Relaxed structures: P63/mmc Zr(0001) on P63/mmc Zr3Al3C5(0001)

1 cell of Zr(0001) on 1 of Zr3Al3C5(0001), with [2-1-10] along [11-20]; the film is strained by +3.3% and +3.3% in the plane and −2.2% along its normal. The learned potential PET-MAD placed the film on the substrate, for up to three pairs of terminations. DFT then relaxed up to 6 Å on each side of the interface, with the rest of the substrate held and the rest of the film rigid, and the same atoms of each slab alone.

The interface (Al3C5Zr8), relaxed in r2SCAN+rVV10:
16
Lattice="3.3443 0 0 -1.6721 2.8962 0 0 0 38.4" pbc="T T F"
Al 0.001 1.932 7.467
C -1.671 2.896 7.904
Zr 1.67 0.966 9.686
C -0.001 1.929 10.895
Zr 0 0 12.294
C 1.672 0.965 13.678
Zr -0.003 1.932 14.859
C -1.67 2.895 16.613
Al 1.673 0.965 17.095
Al -1.672 2.896 18.835
C 1.673 0.965 19.23
Zr -0.001 1.931 20.93
Zr -1.67 2.894 23.453
Zr 0.017 1.919 25.937
Zr -1.651 2.884 28.508
Zr 0.01 1.922 30.886

The strained slab of P63/mmc Zr(0001) alone (Zr5), relaxed in r2SCAN+rVV10:
5
Lattice="3.3443 0 0 -1.6721 2.8962 0 0 0 23.04" pbc="T T F"
Zr -0.012 1.929 6.57
Zr 1.673 2.883 8.949
Zr 0.006 1.913 11.521
Zr 1.682 2.877 14.092
Zr -0.001 1.916 16.47

The interface (Al3C5Zr8), relaxed in r2SCAN+rVV10:
16
Lattice="3.3443 0 0 -1.6721 2.8962 0 0 0 38.4" pbc="T T F"
Al 1.669 2.894 7.105
C 1.669 0.963 7.306
Al 1.674 0.967 9.272
C 0.001 0.001 10.152
Zr 0 1.931 11.577
C 1.672 0.965 12.831
Zr 3.342 0.001 14.216
C 0 1.93 15.613
Zr 1.672 0.965 16.87
C 1.671 2.896 18.436
Al 0 1.93 19.15
Zr -1.671 2.894 21.361
Zr 1.665 0.964 23.857
Zr -1.671 2.894 26.36
Zr 1.677 0.962 28.931
Zr 3.339 0 31.309
